Relaxed structures: Pmmn Ag3Sn(001) on P42/mnm TiO2(100)

1 cell of Ag3Sn(001) on 2 of TiO2(100), with [100] along [010]; the film is strained by −1.8% and −3.7% in the plane and +3.8% along its normal. The learned potential PET-MAD placed the film on the substrate, for up to three pairs of terminations. DFT then relaxed up to 6 Å on each side of the interface, with the rest of the substrate held and the rest of the film rigid, and the same atoms of each slab alone.

The interface (18 Ag, 32 O, 6 Sn and 16 Ti atoms), relaxed in r2SCAN+rVV10:
72
Lattice="0 4.5875 0 -5.9148 0 0 0 0 48" pbc="T T F"
O -2.959 1.715 6.74
O -0.002 1.715 6.74
Ti -4.44 2.211 7.715
Ti -1.482 2.211 7.715
O -5.912 3.413 8.497
O -2.955 3.413 8.497
O -4.435 1.005 9.084
O -1.478 1.005 9.084
Ti -2.967 4.555 9.957
Ti -0.01 4.555 9.957
O -4.437 3.74 10.852
O -1.479 3.74 10.852
O -2.957 1.45 11.366
O 0.001 1.45 11.366
Ti -4.436 2.294 12.271
Ti -1.479 2.294 12.271
O -2.957 3.192 13.169
O 0 3.192 13.169
O -4.436 0.898 13.666
O -1.479 0.898 13.666
Ti -2.957 0 14.564
Ti 0 0 14.564
O -4.436 3.689 15.462
O -1.479 3.689 15.462
O -2.957 1.396 15.96
O 0 1.396 15.96
Ti -4.436 2.294 16.858
Ti -1.479 2.294 16.858
O -2.957 3.192 17.756
O 0 3.192 17.756
O -4.436 0.898 18.254
O -1.479 0.898 18.254
Ti -2.957 0 19.152
Ti 0 0 19.152
O -4.436 3.704 20.077
O -1.479 3.705 20.075
O -5.913 1.4 20.597
O -2.959 1.4 20.597
Ti -4.436 2.295 21.445
Ti -1.478 2.301 21.416
O -2.954 3.303 22.379
O -0.002 3.303 22.379
O -4.435 1.099 22.978
O -1.478 1.097 22.955
Ti -2.935 4.563 23.666
Ti -0.02 4.563 23.666
O -1.478 4.017 24.735
O -4.434 4.027 24.791
Sn -4.431 3.689 26.93
Ag -1.473 3.694 27.061
Ag -5.881 1.409 27.845
Ag -2.978 1.409 27.844
Ag -5.914 3.732 29.595
Ag -2.941 3.732 29.594
Ag -4.427 1.443 30.467
Sn -1.47 1.442 30.476
Sn -4.423 3.738 32.249
Ag -1.466 3.738 32.323
Ag -5.901 1.443 33.215
Ag -2.949 1.446 33.216
Ag -5.905 3.739 34.92
Ag -2.941 3.736 34.919
Ag -4.424 1.444 35.811
Sn -1.467 1.443 35.888
Sn -4.428 3.738 37.576
Ag -1.467 3.736 37.687
Ag -2.932 1.444 38.547
Ag -0.01 1.446 38.552
Ag -2.917 3.741 40.286
Ag -0.014 3.739 40.293
Ag -4.422 1.445 41.026
Sn -1.471 1.451 41.256

The strained slab of Pmmn Ag3Sn(001) alone (18 Ag and 6 Sn atoms), relaxed in r2SCAN+rVV10:
24
Lattice="0 4.5875 0 -5.9148 0 0 0 0 28" pbc="T T F"
Sn -4.42 3.747 6.737
Ag -1.462 3.747 7.051
Ag -5.87 1.454 7.787
Ag -2.97 1.454 7.784
Ag -5.874 3.747 9.498
Ag -2.959 3.747 9.496
Ag -4.416 1.453 10.377
Sn -1.459 1.453 10.445
Sn -4.406 3.746 12.18
Ag -1.45 3.746 12.254
Ag -5.884 1.451 13.146
Ag -2.932 1.454 13.146
Ag -2.924 3.744 14.85
Ag -5.888 3.747 14.851
Ag -4.407 1.452 15.742
Sn -1.45 1.451 15.819
Sn -4.411 3.746 17.507
Ag -1.45 3.744 17.617
Ag -5.908 1.454 18.483
Ag -2.916 1.452 18.478
Ag -5.912 3.747 20.224
Ag -2.9 3.749 20.216
Ag -4.405 1.453 20.956
Sn -1.454 1.459 21.186
